Relaxed structures: amorphous Ge72Ti22Nb6 oxide

A learned potential made each cell by melting and quenching, and DFT then relaxed it at 0 K.

A cell of the glass, with its volume free (Ge24Nb2O67Ti7), relaxed in r2SCAN+rVV10:
100
Lattice="11.218 0 0 0 11.218 0 0 0 11.218" pbc="T T T"
O 9.133 0.919 0.025
O 2.905 8.891 0.043
O 5.804 5.224 0.097
Ge 8.948 2.626 0.218
O 9.08 5.559 0.23
Ti 8.834 7.426 0.389
Ge 1.076 8.066 0.528
O 7.278 3.061 0.629
Ti 5.148 0.277 0.78
Ge 8.502 10.689 0.79
O 6.788 10.816 0.936
O 10.664 7.324 1.12
O 0.304 0.143 1.193
O 10.298 3.218 1.166
Ti 10.733 5.36 1.344
O 5.15 2.003 1.379
Ti 6.156 6.562 1.513
O 4.664 7.483 1.54
Ge 0.345 1.876 1.627
O 4.034 10.507 1.747
Ge 3.497 8.831 1.92
O 8.062 7.089 2.048
O 1.213 5.334 2.063
O 1.813 8.244 2.106
O 1.756 2.601 2.43
Ge 6.336 2.828 2.411
O 8.961 10.475 2.463
O 6.818 4.609 2.594
O 7.794 1.862 2.799
O 9.764 5.267 2.801
O 10.776 1.714 3.3
Ti 8.08 5.724 3.412
Ge 8.044 0.278 3.555
O 6.403 6.936 3.629
Ge 1.786 5.272 3.728
O 3.848 8.793 3.692
O 5.386 2.687 3.935
O 3.471 4.754 3.948
Ge 0.905 2.561 4.043
O 1.674 10.721 3.963
O 6.447 10.851 4.002
O 0.693 4.219 4.594
O 1.683 6.806 4.551
Ge 4.649 3.898 4.932
Ge 2.972 7.924 4.877
O 8.947 0.32 5.046
O 8.531 5.713 5.152
O 1.908 1.912 5.299
Ge 5.852 6.827 5.287
Nb 2.171 0.023 5.511
O 5.885 5.065 5.453
Ge 5.813 0.113 5.578
O 4.089 0.167 5.618
O 9.289 3.063 5.56
O 4.267 7.269 5.869
Ge 8.463 1.609 6.141
O 2.148 8.989 6.058
O 6.699 1.541 6.151
O 7.083 7.568 6.302
Ge 8.755 4.52 6.393
O 4.418 3.29 6.595
O 0.677 0.002 6.817
O 6.148 10.207 6.87
O 7.403 3.785 7.232
Ge 7.07 8.892 7.441
O 9.236 1.213 7.65
Ge 5.699 3.959 7.628
O 9.742 5.155 7.681
Ge 1.856 8.376 7.708
Ge 10.941 0.936 7.903
O 2.058 6.646 7.965
O 8.665 9.297 8.036
O 5.29 5.623 8.092
O 0.186 8.696 8.069
O 0.536 2.462 8.233
O 3.195 9.214 8.46
O 6.14 8.309 8.818
Ti 10.042 9.03 9.19
O 5.752 3.189 9.252
O 10.677 11.123 9.35
O 7.456 5.517 9.411
O 2.435 4.252 9.545
Ti 9.458 5.349 9.465
Ge 2.433 6.016 9.576
Nb 5.773 6.673 9.607
Ge 0.947 3.308 9.704
O 9.612 7.267 9.697
O 2.178 0.119 9.921
O 8.654 3.437 9.884
Ge 3.346 10.036 9.988
O 11.034 4.588 10.136
O 3.964 6.717 10.06
Ge 6.848 4.031 10.347
O 4.799 10.927 10.273
O 0.363 9.317 10.702
Ge 0.64 11.17 10.706
O 1.305 6.622 10.755
O 0.816 2.03 10.931
O 8.982 9.334 11.02
O 6.899 7.45 11.197

A cell of the glass, with its volume free (Ge23Nb2O65Ti7), relaxed in r2SCAN+rVV10:
97
Lattice="11.405 0 0 0 11.405 0 0 0 11.405" pbc="T T T"
O 3.981 7.745 0.081
O 8.973 3.149 0.238
Ge 0.041 6.04 0.449
O 6.631 8.397 0.39
O 10.867 7.696 0.466
O 2.777 0.773 0.649
Ge 1.929 2.288 0.565
O 5.811 3.68 0.552
Ge 8.769 4.796 0.776
O 1.721 9.16 0.781
O 1.676 5.845 0.961
O 8.006 10.366 1.302
Ge 9.479 11.368 1.271
O 10.312 5.208 1.495
Nb 5.211 8.161 1.528
O 4.502 10.038 1.453
O 10.774 10.29 1.695
O 5.476 6.326 1.911
Ge 3.694 0.078 2.019
Ge 10.651 8.562 1.975
O 1.423 2.968 2.116
Ge 5.63 4.56 2.062
Ti 2.259 4.593 2.186
O 7.702 4.985 2.175
O 9.338 1.226 2.463
O 3.952 4.278 2.508
Ge 2.004 9.193 2.502
O 9.097 8.079 2.625
O 4.677 1.299 2.764
Ge 7.914 9.37 2.853
O 3.321 8.09 3.043
O 0.571 8.383 3.137
O 6.331 8.777 3.094
O 2.412 10.792 3.069
O 6.244 3.563 3.468
O 1.893 5.627 3.639
Ge 7.798 4.358 3.873
Ge 8.892 0.727 4.099
O 9.265 3.528 4.135
O 8.671 10.383 4.078
Ge 2.998 6.835 4.264
Ti 5.559 1.639 4.391
O 7.337 1.357 4.535
O 4.63 6.372 4.617
O 7.416 5.58 5.041
O 4.814 0.118 5.178
O 10.168 1.274 5.171
O 11.303 4.78 5.307
Nb 10.419 3.118 5.714
O 2.025 7.108 5.721
O 5.189 2.764 5.759
O 2.694 4.378 5.816
Ti 5.92 6.27 5.856
Ge 1.332 5.486 6.029
O 6.178 7.987 6.434
Ge 3.917 0.171 6.647
O 3.063 1.744 6.649
O 8.982 3.458 6.831
Ti 4.041 3.743 6.802
O 0.421 2.669 6.937
O 2.566 10.487 6.926
O 5.157 5.169 7.065
O 8.67 9.07 7.4
O 0.987 5.454 7.745
Ge 7.19 8.215 7.823
Ge 1.87 2.299 7.871
O 4.976 11.326 8.026
O 7.433 1.326 8.053
Ge 8.402 2.747 8.33
O 7.491 6.524 8.29
O 2.992 3.545 8.424
O 11.315 10.029 8.418
O 10.476 7.387 8.481
Ti 1.645 10.576 8.495
Ge 9.916 9.031 8.653
O 1.614 0.942 8.922
Ge 6.038 0.85 9.044
Ge 0.412 6.439 9.027
O 9.941 2.43 9.08
O 7.39 3.85 9.16
O 6.458 9.013 9.179
O 5.121 2.23 9.594
Ge 7.003 5.491 9.608
O 2.702 9.794 9.708
O 1.686 7.293 9.848
O 5.283 5.326 9.911
O 9.028 9.39 10.133
O 11.165 5.357 10.259
O 6.639 11.389 10.43
Ti 4.667 3.692 10.537
Ti 7.298 9.689 10.642
Ge 10.209 2.249 10.785
Ge 2.561 8.456 10.818
O 0.513 2.466 10.963
O 8.037 5.857 10.999
O 9.777 0.585 11.098
O 3.028 3.547 11.38

A cell of the glass, with its volume free (Ge23Nb2O65Ti7), relaxed in r2SCAN+rVV10:
97
Lattice="11.4245 0 0 0 11.4245 0 0 0 11.4245" pbc="T T T"
O 4.735 10.167 0.092
Ge 4.477 0.44 0.275
O 4.378 7.466 0.258
O 9.817 4.69 0.546
O 7.087 8.963 0.831
O 0.263 1.009 0.865
O 5.923 1.151 0.947
Ge 1.805 1.808 1.024
Ge 9.97 1.273 1.137
O 10.303 7.517 1.094
Ge 3.979 8.948 1.12
O 3.086 0.661 1.322
O 2.301 9.254 1.251
O 7.238 3.578 1.374
Nb 0.501 8.621 1.371
Ge 8.873 3.983 1.825
O 1.316 6.904 1.844
Ge 6.062 2.49 2.073
O 4.501 3.273 2.113
O 9.444 11.325 2.103
O 9.915 2.631 2.304
Ge 6.575 8.581 2.454
O 1.824 2.687 2.586
O 4.857 8.907 2.632
O 6.828 6.874 2.833
O 0.08 9.701 2.81
Ge 1.334 5.898 3.248
O 0.109 4.661 3.279
O 8.768 4.812 3.346
Ge 3.302 3.441 3.382
O 2.916 5.153 3.469
Ge 10.488 10.982 3.495
O 6.517 1.921 3.641
O 7.424 9.638 3.56
Ge 8.112 6.298 3.874
Ti 0.109 2.973 4.01
O 11.247 0.998 4.112
O 9.291 7.568 4.099
O 1.056 6.989 4.603
Ge 8.554 9.038 4.768
O 3.92 2.914 4.933
O 9.907 10.119 4.926
O 8.7 0.934 5.072
Ge 7.131 1.673 5.236
O 1.447 3.053 5.199
O 10.301 3.136 5.351
O 7.505 5.969 5.492
O 6.296 0.364 6.058
Ti 10.112 1.508 6.063
O 7.266 3.171 6.166
O 7.643 8.597 6.188
Ge 1.194 6.631 6.29
Ti 2.812 3.372 6.423
O 2.096 5.114 6.655
O 0.1 0.655 6.822
O 2.307 10.126 6.845
O 11.061 6.784 7.011
Nb 7.091 6.939 7.026
O 5.237 7.18 6.975
O 4.378 4.406 7.146
O 2.484 7.491 7.079
Ti 3.752 6.194 7.424
Ge 8.226 3.653 7.617
Ge 0.853 10.781 7.632
O 9.212 2.009 7.68
Ge 5.909 0.414 7.765
O 5.172 1.995 7.867
O 9.719 4.531 7.902
O 6.937 5.063 7.874
O 2.491 2.555 8.069
O 4.887 10.478 8.056
O 8.578 7.135 8.223
O 11.162 9.514 8.152
Ge 10.043 6.201 8.29
Ti 5.6 3.664 8.437
Ge 3.21 10.205 8.397
O 7.232 0.232 8.922
O 7.408 2.955 9.084
O 1.874 11.222 9.068
O 4.014 6.204 9.197
Ti 8.579 1.322 9.436
O 10.036 0.186 9.513
O 6.195 8.029 9.54
O 3.266 8.835 9.479
Ge 3.198 2.442 9.674
O 4.497 3.647 9.849
Ti 10.382 9.875 9.76
O 10.726 6.417 9.896
Ge 4.497 7.7 9.955
O 4.081 0.956 10.074
O 8.78 9.132 10.083
Ge 7.488 8.187 10.746
O 2.061 2.759 10.995
O 8.042 6.555 11.07
O 0.057 9.487 11.176
O 8.906 1.71 11.269
Ge 9.758 6.333 11.378

A cell of the glass, with its volume free (Ge24Nb2O67Ti7), relaxed in r2SCAN+rVV10:
100
Lattice="11.2038 0 0 0 11.2038 0 0 0 11.2038" pbc="T T T"
O 10.664 2.156 0.026
O 8.628 7.508 0.039
O 4.212 10.106 0.219
O 6.992 5.275 0.63
O 0.093 7.139 0.658
O 4.596 2.177 0.81
O 7.897 2.584 0.825
O 2.168 5.178 0.818
Ge 5.378 5.967 0.85
O 5.51 7.69 0.927
O 1.037 10.456 0.93
Ti 2.67 9.712 1.145
Ge 10.532 10.528 1.093
Ge 9.744 7.605 1.369
O 2.615 7.929 1.468
Ti 6.286 2.061 1.557
Nb 9.586 2.593 1.642
Ge 1.506 6.604 1.575
O 10.275 4.382 1.704
O 9.828 9.21 2.007
O 10.012 0.657 2.068
O 6.724 0.501 2.33
O 4.622 5.534 2.342
O 9.322 6.667 2.791
O 3.085 10.358 2.781
O 6.095 3.197 2.917
Ge 10.492 5.398 3.11
O 0.933 6.089 3.15
O 3.215 3.309 3.188
O 0.575 2.219 3.305
O 9.273 2.491 3.445
Ge 4.713 4.145 3.408
Ge 7.078 0.005 3.973
O 6.625 9.505 4.016
O 0.527 10.778 4.029
Ti 10.39 0.98 4.131
Ge 1.993 2.574 4.196
Ti 2.21 10.311 4.327
O 8.716 0.218 4.536
O 2.185 8.45 4.61
O 10.317 4.798 4.711
O 2.809 1.065 4.784
O 5.862 0.875 4.941
O 4.999 4.577 5.07
O 6.562 6.916 5.267
Ge 6.984 8.585 5.446
O 1.76 3.645 5.573
Ge 4.325 0.68 5.718
O 11.099 1.465 5.801
Ge 0.399 4.678 5.904
O 8.614 8.84 5.931
O 3.717 10.221 5.862
Ge 1.401 7.867 6.012
Ti 5.959 5.519 6.266
O 1.176 6.187 6.329
O 11.181 8.828 6.283
O 7.554 4.725 6.741
O 6.023 9.251 6.8
O 4.246 1.949 6.919
O 10.618 4.187 7.243
O 9.359 6.574 7.249
O 7.06 2.074 7.331
O 4.832 6.819 7.323
Ge 0.076 0.906 7.426
Nb 9.699 8.347 7.424
O 2.455 8.264 7.46
Ti 4.41 8.979 7.455
O 1.349 10.912 7.748
O 9.63 0.305 7.754
Ti 9.008 4.854 7.808
Ge 5.5 2.72 7.895
O 5.277 4.489 7.94
Ge 8.347 1.406 8.314
O 4.094 10.478 8.435
O 0.623 2.061 8.606
O 8.488 9.038 8.707
O 11.084 7.973 8.821
O 9.183 2.866 8.864
Ge 5.12 6.287 9.007
Ge 1.569 7.905 9.03
Ge 2.498 10.813 9.101
O 6.851 6.554 9.224
O 2.341 6.395 9.439
O 4.767 8.152 9.384
O 5.286 2.07 9.491
O 7.588 0.486 9.559
O 9.028 5.145 9.649
Ge 10.804 2.954 9.703
O 2.925 3.523 9.827
O 0.323 4.53 9.91
O 2.076 9.306 9.985
Ge 8.242 10.131 10.033
O 2.648 0.87 10.285
Ge 1.979 4.891 10.313
Ge 3.832 2.168 10.454
O 4.56 5.536 10.526
Ge 7.904 6.077 10.546
O 9.824 10.443 10.699
Ge 5.363 8.923 10.906
O 6.926 9.655 11.042

A cell of the glass, with its volume free (Ge24Nb2O69Ti8), relaxed in r2SCAN+rVV10:
103
Lattice="11.5516 0 0 0 11.5516 0 0 0 11.5516" pbc="T T T"
O 5.686 1.152 0.128
O 3.215 5.596 0.057
O 11.286 7.969 0.111
Ti 6.002 9.075 0.122
O 0.651 4.559 0.15
O 10.245 3.088 0.269
O 6.109 7.254 0.281
Ge 4.355 0.103 0.398
O 7.982 2.462 0.507
O 9.581 0.215 0.874
O 9.706 5.737 1.033
Ti 8.8 4.172 1.126
O 4.805 10.08 1.05
O 1.15 10.249 1.079
Ge 1.938 5.247 1.201
O 3.141 0.995 1.27
O 5.319 3.747 1.307
Ge 1.659 0.223 1.749
O 0.431 1.462 1.717
Ti 0.059 3.183 1.67
O 1.471 6.744 1.985
Ti 8.68 10.872 2.116
O 8.868 9.028 2.17
O 1.65 3.946 2.33
O 7.109 0.074 2.694
O 7.751 4.076 2.68
O 10.21 3.595 2.847
Ge 5.985 3.85 2.915
O 10.337 6.765 3.422
Ge 0.486 7.158 3.367
O 2.04 11.417 3.404
O 0.546 8.881 3.541
O 9.71 11.272 3.539
Ge 9.103 8.03 3.578
O 5.63 2.347 3.733
O 7.526 7.277 3.677
O 5.623 5.216 3.969
Ge 6.844 1.117 4.077
Ge 9.165 3.513 4.334
Ti 1.622 10.047 4.422
O 8.332 1.99 4.475
Ge 7.026 5.991 4.73
O 3.077 8.947 4.743
O 1.229 6.369 4.763
O 8.366 4.903 5.07
O 9.495 8.91 5.06
Ge 9.884 10.63 5.149
O 6.288 0.143 5.418
O 0.081 10.878 5.407
O 10.335 3.478 5.704
O 2.311 10.687 6.239
O 8.881 11.385 6.326
O 1.063 1.866 6.397
O 6.862 6.613 6.36
Ge 3.22 9.083 6.502
Nb 1.184 6.269 6.611
Ge 0.97 0.178 6.878
O 2.018 4.661 6.878
O 10.916 6.063 6.908
O 4.852 8.389 6.883
Ti 7.223 0.14 7.026
O 1.957 7.917 7.053
Ge 10.121 4.446 7.152
O 5.9 4.193 7.254
O 7.208 1.845 7.508
O 3.753 2.733 7.583
Ge 7.039 5.43 7.65
Nb 1.978 2.898 7.757
O 11.132 11.303 7.823
O 8.614 4.71 7.974
Ti 5.61 2.578 8.094
O 5.064 0.609 8.188
O 11.303 3.742 8.292
O 3.425 9.734 8.339
O 2.085 0.737 8.353
O 7.26 10.46 8.44
Ge 4.703 8.417 8.639
Ge 3.597 11.484 8.803
O 6.608 6.361 9.092
O 4.006 6.892 9.115
O 1.411 6.049 9.301
Ge 11.061 11.115 9.544
O 1.765 3.368 9.585
O 5.752 3.147 9.794
Ge 0.418 4.588 9.828
O 10.484 5.577 9.949
O 5.555 9.143 9.937
O 0.86 10.045 9.856
O 9.707 10.051 9.877
Ge 8.106 10.759 9.927
O 8.329 0.959 9.998
Ge 2.74 6.674 10.277
O 11.021 1.108 10.353
O 3.461 11.282 10.508
O 8.601 7.434 10.693
Ge 7.189 6.381 10.75
O 2.5 8.22 11.064
Ge 10.13 6.75 11.195
Ge 9.48 1.512 11.253
Ge 1.019 9.117 11.309
O 7.479 4.776 11.407
Ti 6.247 2.863 11.511
O 7.448 10.171 11.483

A cell of the glass, with its volume free (Ge24Nb2O67Ti7), relaxed in r2SCAN+rVV10:
100
Lattice="11.2914 0 0 0 11.2914 0 0 0 11.2914" pbc="T T T"
Nb 3.328 3.333 0.008
Ti 0.045 3.004 0.249
Ge 9.457 8.254 0.337
O 0.163 4.789 0.521
O 6.506 5.52 0.624
O 1.707 2.307 0.727
O 4.145 1.634 0.914
O 5.483 8.151 0.91
O 8.772 9.69 1.012
Ti 2.408 0.381 1.098
O 9.915 2.533 1.233
O 3.4 4.771 1.206
Ge 8.533 3.654 1.279
O 10.629 7.436 1.324
Ti 6.003 1.343 1.423
O 3.491 10.242 1.37
O 6.325 10.881 1.368
Ge 6.398 6.84 1.743
Ge 10.75 5.761 1.822
Ge 4.239 8.825 1.952
O 7.119 2.993 2.064
O 9.133 5.12 2.123
Ti 7.408 9.645 2.202
O 3.057 7.525 2.268
O 7.694 7.759 2.404
Ge 3.684 5.896 2.529
O 1.52 0.395 2.635
O 5.359 6.136 2.958
O 0.596 5.732 3.155
O 5.956 1.336 3.292
O 5.337 9.212 3.333
O 8.205 10.421 3.595
O 1.096 2.969 3.651
O 10.327 0.955 3.936
Ge 0.746 1.276 3.928
O 3.148 4.987 3.924
Ge 6.904 2.542 4.144
O 8.569 3.196 4.151
Ti 1.108 4.569 4.487
O 3.752 11.154 4.505
O 5.818 3.895 4.619
O 10.878 9.586 4.627
Ge 9.59 10.791 4.57
Ge 4.798 9.833 4.911
O 10.884 4.406 5.414
O 1.387 0.831 5.498
O 3.706 2.537 5.482
Nb 4.263 4.364 5.49
O 10.002 7.045 5.478
Ge 9.313 3.714 5.646
O 3.797 8.553 5.611
Ge 3.122 0.935 5.738
O 6.977 1.75 5.789
Ge 10.959 8.439 5.936
O 6.122 10.247 5.947
O 4.96 6.062 6.013
O 2.247 4.739 6.097
O 7.489 7.748 6.246
O 8.922 10.969 6.171
O 8.249 4.922 6.376
O 1.255 7.84 6.38
Ge 8.731 6.564 6.596
Ge 8.29 1.203 6.802
O 9.578 2.402 6.767
Ge 4.319 7.439 6.865
O 3.666 0.273 7.237
Ti 6.822 9.105 7.214
O 10.485 9.171 7.455
O 1.527 2.706 7.659
O 4.215 4.154 7.685
O 5.384 8.307 7.93
Ti 2.157 4.397 7.963
O 3.158 6.735 7.986
Ge 1.467 7.236 8.025
O 0.82 5.628 8.28
O 9.269 6.824 8.266
O 6.595 2.786 8.399
O 8.143 0.725 8.484
O 0.877 11.179 8.535
O 7.903 9.348 8.635
Ge 9.439 8.548 8.712
Ge 5.563 4.108 8.83
Ge 1.192 1.571 8.938
Ge 3.909 0.194 8.951
O 6.569 5.545 9.07
O 5.568 0.237 9.358
O 1.205 8.284 9.388
Ge 6.887 1.409 9.484
O 3.266 9.963 9.487
O 2.865 1.443 9.749
Ge 1.503 9.98 9.706
O 11.212 2.271 9.882
O 2.389 4.058 9.891
O 10.234 8.946 10.205
O 4.968 3.576 10.398
Ge 7.58 5.639 10.523
O 8.555 4.211 10.838
O 8.285 7.225 10.766
O 7.094 1.734 11.157
O 1.25 10.782 11.253
